Relaxed point defects in AlInGa2As4 (I-42m)

Each is one defect in a periodic cell, named by the atoms that it adds and removes. Nearby atoms may have rearranged, and its site needn't be the most stable one. Unless it was free, the lattice is the bulk crystal's, which may come from another functional.

One interstitial Ga atom (Al6As24Ga13In6, charge +3), relaxed in r2SCAN+rVV10:
49
Lattice="2.8775 -8.6326 -5.7614 2.8775 8.6326 -5.7614 8.6326 -2.8775 5.7614" pbc="T T T"
Ga 5.945 -2.879 -8.617
As 4.282 -4.268 -7.257
As 7.328 -1.485 -7.214
As 4.302 1.545 -7.208
Al 8.66 -2.9 -5.765
In 11.509 -0.017 -5.77
Al 2.916 2.899 -5.754
In 5.819 -5.926 -5.685
Al 2.892 -2.904 -5.692
In 5.786 0.001 -5.741
As 7.24 -4.249 -4.31
As 4.278 -1.519 -4.277
As 9.998 -1.515 -4.279
As 7.293 1.51 -4.268
As 4.306 4.249 -4.287
As 4.188 -7.334 -4.247
As 13.064 -4.231 -4.213
Ga 11.523 -5.787 -3.023
Ga 5.776 -8.654 -2.905
Ga 8.494 -5.779 -2.892
Ga 2.887 -5.746 -2.882
Ga 5.742 -2.906 -2.902
Ga 11.542 -2.72 -2.852
Ga 2.895 -0.051 -2.906
Ga 8.652 0.005 -2.915
Ga 5.787 2.867 -2.918
As 7.149 -1.389 -1.569
As 4.399 1.356 -1.566
As 10.106 -10.197 -1.493
As 7.101 -7.164 -1.488
As 4.41 -4.405 -1.52
As 10.16 -4.399 -1.51
As 1.399 -1.408 -1.53
As 10.204 1.32 -1.536
As 7.108 4.418 -1.549
In 8.656 2.874 -0.214
Al 5.73 -0.064 -0.131
Al 0.054 -0.017 -0.107
Al 5.748 -5.771 -0.029
In 2.936 -2.875 -0.028
In 8.545 -2.805 0.073
As 10.138 -7.164 1.487
As 7.133 -4.438 1.476
As 10.206 -1.396 1.466
As 4.428 -1.347 1.474
As 7.108 1.323 1.49
Ga 8.664 -5.769 2.85
Ga 5.773 -2.898 2.815
Ga 8.643 -0.166 2.875

One interstitial Ga atom (Al6As24Ga13In6, charge +1), relaxed in r2SCAN+rVV10:
49
Lattice="2.8775 -8.6326 -5.7614 2.8775 8.6326 -5.7614 8.6326 -2.8775 5.7614" pbc="T T T"
Ga 5.801 -2.818 -8.653
Ga 8.612 0.045 -8.614
Ga 5.743 2.895 -8.634
As 4.235 1.532 -7.25
As 4.356 -4.162 -7.188
As 7.278 -1.473 -7.234
In 5.741 0.021 -5.758
Al 8.597 2.901 -5.764
In 5.707 5.751 -5.769
In 5.782 -5.758 -5.718
Al 2.907 -2.881 -5.726
Al 8.603 -2.853 -5.732
In 11.476 0.045 -5.742
As 13.037 -4.221 -4.278
As 4.227 -1.473 -4.255
As 9.993 -1.5 -4.256
As 7.246 1.532 -4.261
As 4.214 4.245 -4.262
As 4.232 -7.245 -4.249
As 7.25 -4.208 -4.234
Ga 8.601 -5.732 -2.886
Ga 5.707 -2.863 -2.885
Ga 11.552 -2.837 -2.915
Ga 2.832 0.005 -2.892
Ga 8.621 0.023 -2.895
Ga 5.701 2.856 -2.896
Ga 8.498 5.658 -2.754
As 10.272 -4.48 -1.598
As 7.108 -7.078 -1.485
As 4.363 -4.368 -1.491
As 1.346 -1.357 -1.51
As 7.111 -1.373 -1.53
As 4.327 1.364 -1.514
As 10.127 1.382 -1.509
As 10.132 -10.119 -1.443
As 7.015 4.307 -1.413
In 8.75 -3.01 -0.199
Al 0.024 0.009 -0.001
Al 5.69 0.014 -0.045
Al 11.488 0.021 -0.018
In 8.65 2.878 0.022
As 10.141 -7.108 1.502
As 7.116 -4.376 1.491
Ga 7.229 -1.474 1.498
As 4.326 -1.378 1.524
As 10.103 -1.347 1.482
As 7.092 1.403 1.498
Ga 8.627 -5.75 2.876
Ga 8.71 0.15 3.008

One interstitial Ga atom (Al6As24Ga13In6, charge +2, atomic moments summing to 0.6 μB), relaxed in r2SCAN+rVV10:
49
Lattice="2.8775 -8.6326 -5.7614 2.8775 8.6326 -5.7614 8.6326 -2.8775 5.7614" pbc="T T T"
Ga 5.905 -2.89 -8.636
As 4.302 -4.301 -7.228
As 7.314 -1.5 -7.234
As 4.298 1.534 -7.23
Al 8.659 -2.896 -5.771
In 5.78 -0.009 -5.755
Al 2.901 2.879 -5.77
In 5.843 -5.88 -5.69
Al 2.9 -2.898 -5.708
As 4.229 -7.312 -4.253
As 7.267 -4.231 -4.287
As 13.066 -4.231 -4.275
As 4.275 -1.52 -4.271
As 10.004 -1.512 -4.288
As 7.287 1.503 -4.276
As 4.286 4.225 -4.293
Ga 11.528 -5.78 -2.991
Ga 5.774 -8.659 -2.901
Ga 2.902 -5.755 -2.888
Ga 8.528 -5.769 -2.881
Ga 5.754 -2.895 -2.894
Ga 11.54 -2.754 -2.871
Ga 2.895 -0.039 -2.902
Ga 8.648 -0.004 -2.919
Ga 5.776 2.857 -2.918
As 10.114 -10.197 -1.505
As 7.107 -7.164 -1.493
As 4.411 -4.402 -1.516
As 10.137 -4.365 -1.47
As 1.394 -1.398 -1.528
As 7.141 -1.374 -1.546
As 4.406 1.348 -1.544
As 10.196 1.321 -1.547
As 7.101 4.403 -1.548
In 8.652 2.866 -0.198
Al 5.723 -0.064 -0.094
Al 0.066 0.009 -0.089
In 8.647 -8.646 -0.013
Al 5.753 -5.774 -0.028
In 2.909 -2.89 -0.025
In 8.557 -2.813 0.06
As 10.153 -7.156 1.488
As 7.124 -4.429 1.479
As 4.406 -1.372 1.474
As 10.194 -1.392 1.476
As 7.107 1.327 1.466
Ga 8.661 -5.766 2.846
Ga 5.76 -2.906 2.826
Ga 8.647 -0.14 2.878

One interstitial Al atom (Al7As24Ga12In6, charge +3), relaxed in r2SCAN+rVV10:
49
Lattice="2.8775 -8.6326 -5.7614 2.8775 8.6326 -5.7614 8.6326 -2.8775 5.7614" pbc="T T T"
Ga 5.913 -2.879 -8.626
As 4.266 -4.252 -7.236
As 7.295 -1.479 -7.222
As 4.277 1.545 -7.215
Al 8.636 -2.887 -5.768
In 11.495 0.005 -5.757
Al 2.891 2.903 -5.758
Al 8.612 2.879 -5.776
In 5.809 -5.892 -5.659
Al 2.876 -2.88 -5.667
In 5.765 0.01 -5.74
As 7.23 -4.219 -4.285
As 4.262 -1.496 -4.254
As 9.974 -1.502 -4.283
As 7.271 1.52 -4.265
As 4.282 4.254 -4.29
As 4.18 -7.309 -4.231
As 13.01 -4.252 -4.226
Al 11.508 -5.762 -2.963
Ga 5.76 -8.641 -2.894
Ga 8.485 -5.75 -2.872
Ga 2.874 -5.729 -2.867
Ga 5.729 -2.879 -2.873
Ga 11.507 -2.719 -2.857
Ga 2.88 -0.029 -2.877
Ga 8.632 0.016 -2.912
Ga 5.765 2.882 -2.915
As 10.095 -10.175 -1.476
As 7.087 -7.145 -1.479
As 4.393 -4.385 -1.501
As 10.132 -4.376 -1.483
As 1.375 -1.388 -1.506
As 7.135 -1.358 -1.538
As 10.181 1.331 -1.537
As 4.39 1.381 -1.538
As 7.087 4.429 -1.547
In 8.638 2.886 -0.219
Al 5.724 -0.028 -0.088
In 2.916 -2.855 -0.011
In 8.532 -2.787 0.096
As 10.125 -7.146 1.503
As 7.116 -4.422 1.496
As 10.193 -1.377 1.489
As 4.413 -1.333 1.489
As 7.128 1.373 1.512
Ga 5.758 -2.878 2.835
Ga 8.65 -5.754 2.867
Ga 8.641 -0.141 2.9
Al 8.665 -2.875 5.691

One interstitial In atom (Al6As24Ga12In7, charge +3), loosely relaxed in r2SCAN+rVV10:
49
Lattice="2.8775 -8.6326 -5.7614 2.8775 8.6326 -5.7614 8.6326 -2.8775 5.7614" pbc="T T T"
Ga 5.796 -2.864 -8.617
As 7.292 -1.497 -7.253
As 4.285 1.5 -7.256
As 4.288 -4.199 -7.221
Al 8.646 -2.854 -5.778
In 5.791 -0.005 -5.772
Al 3.029 2.885 -5.752
Al 2.891 -8.593 -5.729
In 5.74 -5.76 -5.741
Al 2.88 -2.89 -5.746
In 5.772 5.758 -5.738
As 7.27 -4.222 -4.294
As 4.255 -1.495 -4.287
As 10.042 -1.536 -4.283
As 7.26 1.533 -4.284
As 4.251 -7.244 -4.241
As 13.083 -4.205 -4.203
As 4.277 4.271 -4.227
Ga 5.648 -2.996 -2.983
Ga 8.66 0.003 -3.033
Ga 5.744 -8.616 -2.883
Ga 2.892 -5.752 -2.864
Ga 11.544 -2.845 -2.875
Ga 5.782 2.889 -2.895
Ga 8.529 -5.622 -2.772
Ga 2.988 -0.104 -2.764
As 10.133 -10.151 -1.455
As 7.123 -7.129 -1.492
As 4.38 -4.393 -1.468
As 10.205 -4.392 -1.513
As 7.066 -1.393 -1.549
As 4.395 1.422 -1.499
As 10.23 1.409 -1.534
As 7.105 4.421 -1.523
As 1.376 -1.341 -1.443
In 8.641 -8.605 0.013
Al 5.766 -5.763 -0.015
In 8.635 -3.029 0.009
Al 5.636 0.003 0.007
In 8.638 0.027 0.001
In 8.662 3.087 0.016
As 10.159 -7.124 1.513
As 7.072 -4.393 1.536
As 4.37 -1.362 1.528
As 10.205 -1.379 1.56
As 7.082 1.413 1.561
Ga 8.751 -5.617 2.787
Ga 5.754 -2.834 2.899
Ga 8.644 0.023 3.052

One interstitial In atom (Al6As24Ga12In7, charge +1), relaxed in r2SCAN+rVV10:
49
Lattice="2.8775 -8.6326 -5.7614 2.8775 8.6326 -5.7614 8.6326 -2.8775 5.7614" pbc="T T T"
Ga 5.822 -2.8 -8.654
As 4.237 1.532 -7.254
As 4.407 -4.124 -7.156
As 7.285 -1.457 -7.229
Al 2.913 -8.613 -5.761
In 5.734 0.02 -5.757
Al 8.584 2.896 -5.771
In 5.692 5.763 -5.773
In 5.798 -5.749 -5.701
Al 2.923 -2.881 -5.71
Al 8.591 -2.852 -5.724
In 11.462 0.056 -5.729
As 13.057 -4.22 -4.29
As 9.991 -1.508 -4.253
As 7.237 1.529 -4.264
As 4.207 4.251 -4.273
As 4.236 -7.232 -4.247
As 7.253 -4.199 -4.215
As 4.226 -1.467 -4.243
Ga 5.731 -8.576 -2.851
Ga 2.864 -5.734 -2.873
Ga 8.604 -5.732 -2.892
Ga 5.698 -2.864 -2.881
Ga 11.573 -2.836 -2.932
Ga 2.823 -0.004 -2.893
Ga 8.617 0.021 -2.9
Ga 5.677 2.846 -2.915
Ga 11.498 2.872 -2.887
Ga 8.443 5.623 -2.704
As 10.333 -4.53 -1.644
As 7.108 -7.071 -1.486
As 4.352 -4.362 -1.487
As 1.331 -1.356 -1.52
As 7.103 -1.37 -1.542
As 4.296 1.375 -1.531
As 10.12 1.377 -1.51
As 10.123 -10.112 -1.41
As 6.963 4.264 -1.386
In 8.802 -3.063 -0.279
Al 5.657 0.045 -0.065
Al 11.49 0.021 -0.025
In 8.655 2.882 0.026
As 10.143 -7.106 1.503
As 7.112 -4.402 1.484
In 7.258 -1.509 1.489
As 4.299 -1.37 1.522
As 10.127 -1.352 1.478
As 7.093 1.418 1.497
Ga 8.747 0.192 3.067

One interstitial In atom (Al6As24Ga12In7, charge +2, atomic moments summing to 0.6 μB), relaxed in r2SCAN+rVV10:
49
Lattice="2.8775 -8.6326 -5.7614 2.8775 8.6326 -5.7614 8.6326 -2.8775 5.7614" pbc="T T T"
Ga 5.812 -2.808 -8.663
Ga 8.606 0.057 -8.608
Ga 5.734 2.89 -8.638
As 4.391 -4.124 -7.15
As 7.283 -1.475 -7.241
As 4.238 1.526 -7.25
In 5.752 0.023 -5.766
Al 8.583 2.903 -5.775
In 5.706 5.745 -5.779
In 5.78 -5.754 -5.688
Al 2.915 -2.874 -5.698
Al 8.589 -2.847 -5.72
In 11.454 0.061 -5.725
As 13.042 -4.225 -4.284
As 7.253 1.527 -4.26
As 4.21 4.251 -4.271
As 4.225 -7.248 -4.249
As 7.251 -4.205 -4.218
As 4.246 -1.464 -4.247
As 9.989 -1.505 -4.249
Ga 8.584 -5.75 -2.889
Ga 5.699 -2.877 -2.871
Ga 11.566 -2.828 -2.928
Ga 2.827 -0.015 -2.898
Ga 8.634 0.03 -2.893
Ga 5.701 2.859 -2.928
Ga 8.438 5.627 -2.707
As 10.314 -4.526 -1.643
As 4.289 1.407 -1.553
As 7.102 -7.077 -1.481
As 4.35 -4.375 -1.495
As 1.348 -1.354 -1.508
As 7.102 -1.361 -1.517
As 10.134 1.382 -1.516
As 10.12 -10.112 -1.421
As 6.978 4.273 -1.378
In 8.8 -3.061 -0.27
Al 5.627 0.072 -0.095
Al 0.028 0.002 -0.001
Al 11.496 0.026 -0.035
In 8.671 2.867 0.017
As 10.138 -7.106 1.504
As 7.106 -4.384 1.497
In 7.257 -1.503 1.49
As 4.317 -1.365 1.514
As 10.117 -1.342 1.483
As 7.097 1.388 1.495
Ga 8.639 -5.747 2.884
Ga 8.756 0.193 3.07

Ga in place of one As atom (Al6As23Ga13In6, charge -1, atomic moments summing to 0.5 μB), relaxed in r2SCAN+rVV10:
48
Lattice="2.8775 -8.6326 -5.7614 2.8775 8.6326 -5.7614 8.6326 -2.8775 5.7614" pbc="T T T"
Ga 5.782 -2.841 -8.638
Ga 5.737 2.838 -8.64
As 4.246 -4.219 -7.288
As 7.305 -1.535 -7.223
As 4.205 1.53 -7.201
In 5.64 -5.884 -5.815
In 5.766 -0.005 -5.779
Al 8.604 -2.93 -5.732
In 11.52 0.002 -5.724
As 7.209 -4.326 -4.286
As 13.096 -4.16 -4.279
As 4.257 -1.533 -4.29
As 9.99 -1.533 -4.255
As 7.278 1.514 -4.277
As 4.252 4.267 -4.265
Ga 4.219 -7.283 -4.133
Ga 5.747 -8.614 -2.897
Ga 8.616 -5.774 -2.881
Ga 5.745 -2.92 -2.891
Ga 11.531 -2.861 -2.869
Ga 2.908 -0.01 -2.915
Ga 8.635 0.002 -2.884
Ga 5.773 2.889 -2.897
As 10.121 -10.116 -1.526
As 7.144 -7.142 -1.472
As 4.362 -4.383 -1.476
As 10.154 -4.402 -1.516
As 1.383 -1.364 -1.533
As 7.123 -1.383 -1.516
As 4.415 1.361 -1.533
As 10.147 1.38 -1.491
As 7.132 4.403 -1.497
Al 0.062 0.086 -0.101
Al 5.763 -5.754 -0.026
Al 11.498 -5.779 -0.006
In 8.648 -2.882 -0.014
In 2.896 -2.835 0.013
Al 5.764 -0.008 -0.025
Al 11.487 0.012 0.031
In 8.669 2.927 0.01
As 10.141 -7.115 1.53
As 7.119 -4.389 1.485
As 10.127 -1.362 1.512
As 4.418 -1.348 1.512
As 7.128 1.39 1.463
Ga 8.63 -5.746 2.861
Ga 5.761 -2.871 2.853
Ga 8.615 0.033 2.868

In in place of one As atom (Al6As23Ga12In7, charge -2), loosely relaxed in r2SCAN+rVV10:
48
Lattice="2.8775 -8.6326 -5.7614 2.8775 8.6326 -5.7614 8.6326 -2.8775 5.7614" pbc="T T T"
Ga 5.745 -2.84 -8.664
As 4.269 -4.204 -7.276
As 7.297 -1.555 -7.231
As 4.211 1.54 -7.215
Al 2.898 -2.874 -5.758
In 5.769 -0.004 -5.799
In 5.757 -5.739 -5.731
Al 8.65 -2.891 -5.743
In 4.19 -7.336 -4.264
As 12.974 -4.263 -4.315
As 4.268 -1.498 -4.26
As 10.031 -1.495 -4.28
As 7.29 1.515 -4.306
As 4.23 4.253 -4.276
As 7.315 -4.218 -4.241
Ga 5.793 -8.637 -2.863
Ga 8.63 -5.754 -2.853
Ga 2.898 -5.732 -2.854
Ga 5.769 -2.883 -2.869
Ga 11.535 -2.858 -2.883
Ga 2.888 0.004 -2.865
Ga 8.646 0.002 -2.906
Ga 5.765 2.868 -2.922
As 10.096 -10.173 -1.551
As 1.332 -1.399 -1.557
As 10.171 -4.379 -1.493
As 7.133 -1.345 -1.498
As 4.414 1.396 -1.516
As 10.138 1.369 -1.505
As 7.117 4.38 -1.516
As 7.177 -7.137 -1.449
As 4.382 -4.333 -1.445
Al 11.447 5.703 -0.103
In 8.711 -8.618 0.024
Al 5.774 -5.748 -0.043
In 8.642 -2.873 -0.003
In 2.855 -2.823 0.013
Al 5.729 -0.009 -0.008
Al 11.473 -0.008 0.02
In 8.583 2.839 0.005
As 10.169 -7.094 1.523
As 7.12 -4.404 1.472
As 4.403 -1.383 1.51
As 10.123 -1.36 1.529
As 7.087 1.34 1.512
Ga 8.631 -5.77 2.826
Ga 5.747 -2.897 2.823
Ga 8.622 0.012 2.915

In in place of one As atom (Al6As23Ga12In7, charge -1, atomic moments summing to 0.5 μB), loosely relaxed in r2SCAN+rVV10:
48
Lattice="2.8775 -8.6326 -5.7614 2.8775 8.6326 -5.7614 8.6326 -2.8775 5.7614" pbc="T T T"
Ga 5.784 -2.825 -8.658
Ga 5.657 2.891 -8.554
As 4.257 -4.198 -7.304
As 7.307 -1.545 -7.213
As 4.169 1.521 -7.165
In 5.746 -5.812 -5.879
Al 2.887 -2.9 -5.758
In 5.773 -0.004 -5.78
Al 8.62 -2.925 -5.727
In 11.55 0.005 -5.694
As 7.245 -4.304 -4.267
As 13.057 -4.179 -4.294
As 4.266 -1.527 -4.283
As 10 -1.525 -4.254
As 7.293 1.511 -4.293
As 4.245 4.263 -4.268
In 4.208 -7.287 -4.165
Ga 8.63 -5.774 -2.868
Ga 5.748 -2.917 -2.887
Ga 11.523 -2.864 -2.866
Ga 2.905 -0.006 -2.913
Ga 8.638 0 -2.886
Ga 5.787 2.885 -2.923
Ga 5.838 -8.647 -2.824
As 10.076 -10.113 -1.56
As 1.373 -1.377 -1.553
As 4.451 1.353 -1.562
As 4.361 -4.367 -1.458
As 10.166 -4.408 -1.504
As 7.134 -1.388 -1.514
As 10.141 1.378 -1.493
As 7.124 4.398 -1.508
As 7.186 -7.136 -1.434
Al 5.769 -5.753 -0.032
In 8.654 -2.888 -0.011
In 2.874 -2.827 0.017
Al 5.769 -0.019 -0.025
Al 11.459 0.012 0.049
In 8.639 2.905 0.002
As 10.14 -7.087 1.544
As 7.115 -4.39 1.475
As 4.421 -1.366 1.498
As 10.112 -1.363 1.529
As 7.118 1.378 1.471
Ga 5.744 -2.887 2.826
Ga 8.611 -5.744 2.851
Ga 8.613 0.034 2.881
Al 8.586 -2.86 5.581

As in place of one Al atom (Al15As65Ga32In16, charge +2), relaxed in r2SCAN+rVV10:
128
Lattice="11.5102 11.5102 0 -11.5102 11.5102 0 0 11.5102 11.5228" pbc="T T T"
Al -5.753 5.757 0.004
In -2.872 8.638 0.004
Al 0 11.514 0
Al 5.732 11.512 0.001
In 2.874 14.379 0.004
Al 0.002 17.245 0.001
In 2.915 20.107 0.046
As 0.001 23.008 -0.001
In 8.599 14.421 0.052
As -1.376 4.423 1.492
As -4.389 7.128 1.493
As 1.363 7.13 1.499
As -7.094 10.143 1.488
As -1.364 10.149 1.492
As 4.379 10.146 1.496
As -10.13 12.904 1.504
As -4.383 12.878 1.501
As 1.362 12.875 1.498
As 7.091 12.886 1.498
As -7.122 15.9 1.508
As -1.364 15.894 1.497
As 4.385 15.901 1.487
As -4.394 18.627 1.515
As 1.37 18.61 1.495
As -1.398 21.634 1.522
Ga 2.87 5.77 2.873
Ga -0.003 8.642 2.875
Ga 5.74 8.639 2.875
Ga -2.872 11.51 2.876
Ga 2.869 11.516 2.875
Ga 8.594 11.589 2.911
Ga -5.742 14.385 2.879
Ga 0.005 14.384 2.877
Ga 5.741 14.408 2.891
Ga 11.438 14.424 2.899
Ga -2.872 17.254 2.878
Ga 2.89 17.259 2.89
Ga 8.616 17.285 2.891
Ga 0.068 20.114 2.906
Ga 5.768 20.136 2.891
Ga 2.91 22.964 2.896
As -9.994 15.742 4.241
As -4.237 21.503 4.25
As -1.508 7.272 4.264
As -4.24 10.005 4.259
As 1.516 9.996 4.256
As -7.273 13.025 4.253
As -1.513 13.025 4.263
As 4.24 13.021 4.261
As -4.239 15.751 4.27
As 1.51 15.754 4.256
As 7.265 15.759 4.261
As -7.269 18.777 4.271
As -1.513 18.782 4.259
As 4.246 18.779 4.266
As 1.516 21.514 4.283
As -1.514 24.54 4.297
In 0.002 11.508 5.734
Al 2.893 14.408 5.747
Al 2.871 8.639 5.758
In 5.755 11.526 5.761
Al -2.87 14.382 5.764
Al 8.617 14.409 5.776
In -5.754 17.263 5.762
In 0.015 17.262 5.765
In 5.756 17.268 5.761
In 11.497 17.26 5.757
Al 2.892 20.138 5.772
Al 8.62 20.136 5.751
Al -2.87 20.151 5.764
In 0 23.021 5.79
In 5.757 23.013 5.763
Al 2.872 25.893 5.76
As -1.511 10 7.241
As 1.515 13.028 7.227
As -4.233 13.024 7.271
As -1.515 15.744 7.28
As -7.269 15.75 7.254
As 4.246 15.759 7.259
As -9.993 18.779 7.263
As -4.24 18.779 7.252
As 1.509 18.785 7.259
As 7.267 18.779 7.257
As -7.274 21.503 7.272
As -1.516 21.508 7.267
As 4.243 21.516 7.266
As -4.241 24.532 7.262
As 1.515 24.537 7.261
As -1.509 27.264 7.268
Ga 2.917 11.587 8.614
Ga 0.072 14.424 8.622
Ga 5.769 14.408 8.632
Ga -2.869 17.279 8.65
Ga 2.896 17.286 8.63
Ga 8.621 17.258 8.635
Ga -5.741 20.15 8.648
Ga 5.744 20.135 8.633
Ga 11.448 20.108 8.617
Ga 0.003 20.153 8.647
Ga -2.869 23.028 8.649
Ga 2.873 23.02 8.648
Ga 8.604 22.959 8.627
Ga -0.004 25.895 8.647
Ga 5.744 25.893 8.645
Ga 2.874 28.762 8.648
As -1.38 12.902 10.018
As -4.386 15.898 10.017
As 1.377 15.933 10.03
As -7.116 18.628 10.009
As -1.364 18.642 10.022
As 4.39 18.637 10.029
As -10.109 21.633 10.003
As 7.098 21.65 10.036
As -4.38 21.657 10.026
As 1.364 21.659 10.03
As -7.091 24.397 10.025
As -1.362 24.386 10.026
As 4.385 24.386 10.022
As -4.384 27.409 10.036
As 1.367 27.402 10.029
As -1.368 30.119 10.03
In 2.914 14.425 11.473
Al -0.001 17.292 11.521
Al 5.753 17.266 11.518
In 2.871 20.146 11.517
In 8.596 20.104 11.48
Al -5.731 23.026 11.521
In -2.872 25.892 11.521

As in place of one In atom (Al16As65Ga32In15, charge +2), relaxed in r2SCAN+rVV10:
128
Lattice="11.5102 11.5102 0 -11.5102 11.5102 0 0 11.5102 11.5228" pbc="T T T"
In -2.872 8.635 0.011
In 2.893 8.626 0.01
Al 0 11.516 0.016
Al 5.76 11.512 0.001
In -2.888 14.404 0.012
In 2.877 14.384 0.007
Al -0.006 17.268 -0.001
As -1.368 4.378 1.508
As -4.388 7.118 1.502
As 1.361 7.132 1.499
As -7.131 10.139 1.507
As -1.365 10.149 1.499
As 4.389 10.155 1.494
As -10.136 12.883 1.476
As -4.384 12.873 1.5
As 1.366 12.878 1.503
As 7.14 12.88 1.515
As -7.115 15.908 1.493
As -1.357 15.899 1.497
As 4.393 15.901 1.495
As -4.388 18.634 1.5
As 1.373 18.644 1.51
As -1.362 21.656 1.472
Ga -2.868 5.766 2.888
Ga 2.892 5.782 2.863
Ga -5.74 8.641 2.888
Ga 0.009 8.648 2.887
Ga 5.746 8.631 2.868
Ga -2.866 11.522 2.887
Ga 2.871 11.508 2.883
Ga -8.617 11.577 2.869
Ga -11.442 14.406 2.869
Ga -5.734 14.406 2.865
Ga -0.002 14.382 2.886
Ga 5.75 14.383 2.886
Ga -2.882 17.258 2.868
Ga 2.875 17.259 2.886
Ga -0.056 20.136 2.871
Ga -2.882 22.963 2.872
As -1.508 7.279 4.263
As -4.23 10.003 4.258
As 1.516 10.003 4.269
As -7.233 13.03 4.261
As -1.508 13.026 4.275
As 4.238 13.023 4.263
As 1.516 15.746 4.258
As 7.298 15.727 4.256
As -9.991 15.791 4.255
As -4.238 15.759 4.266
As -7.261 18.783 4.272
As -1.505 18.753 4.268
As 4.226 18.801 4.261
As -4.266 21.51 4.264
As 1.46 21.573 4.321
As -1.446 24.48 4.328
Al -8.63 14.395 5.696
Al -2.875 20.144 5.704
In 0.001 5.781 5.759
Al -2.874 8.639 5.761
Al 2.877 8.638 5.76
In -5.724 11.515 5.758
In 0.001 11.509 5.76
In 5.731 11.51 5.762
Al -2.874 14.392 5.76
Al 2.88 14.391 5.761
In 0.005 17.238 5.762
In -5.753 17.264 5.762
In 5.759 17.263 5.757
Al 2.885 20.147 5.819
As 0.001 23.021 5.762
Al -2.877 25.903 5.823
As 1.513 13.025 7.245
As 7.267 18.781 7.249
As -1.453 21.571 7.204
As 1.454 24.479 7.192
As -1.512 10.003 7.253
As -4.231 13.025 7.259
As -7.293 15.728 7.264
As -1.508 15.746 7.264
As 4.243 15.76 7.255
As -9.999 18.789 7.257
As -4.22 18.801 7.261
As 1.517 18.754 7.254
As -7.277 21.512 7.263
As 4.276 21.513 7.259
As -4.272 24.538 7.259
As -1.515 27.298 7.264
Ga -0.006 8.647 8.634
Ga -2.866 11.509 8.639
Ga 2.869 11.521 8.635
Ga -5.747 14.384 8.635
Ga 0.009 14.382 8.636
Ga -8.639 17.276 8.633
Ga -2.868 17.258 8.637
Ga -5.767 20.15 8.632
Ga 5.739 14.404 8.654
Ga 2.89 17.259 8.656
Ga 8.624 17.288 8.655
Ga 0.066 20.137 8.651
Ga 5.774 20.143 8.654
Ga 2.894 22.965 8.65
Ga -2.889 23.087 8.653
Ga -0.062 25.914 8.651
As -1.361 12.879 10.019
As -4.388 15.901 10.026
As 1.363 15.9 10.026
As -7.118 18.628 10.019
As -1.367 18.647 10.01
As 4.396 18.636 10.021
As -4.376 21.648 10.014
As -10.141 21.656 10.021
As 1.372 21.658 10.049
As 7.129 21.665 10.03
As -7.123 24.383 10.021
As -1.369 24.393 10.045
As 4.379 24.392 10.01
As -4.39 27.417 10.026
As 1.373 27.397 10.012
As -1.356 30.15 10.022
Al 0.006 11.515 11.504
In -2.872 14.384 11.514
In 2.893 14.404 11.509
Al -5.753 17.267 11.522
Al 0.011 17.271 11.522
Al 5.759 17.274 11.521
In -8.634 20.144 11.511
In 8.626 20.134 11.512
Al -5.753 23.034 11.522
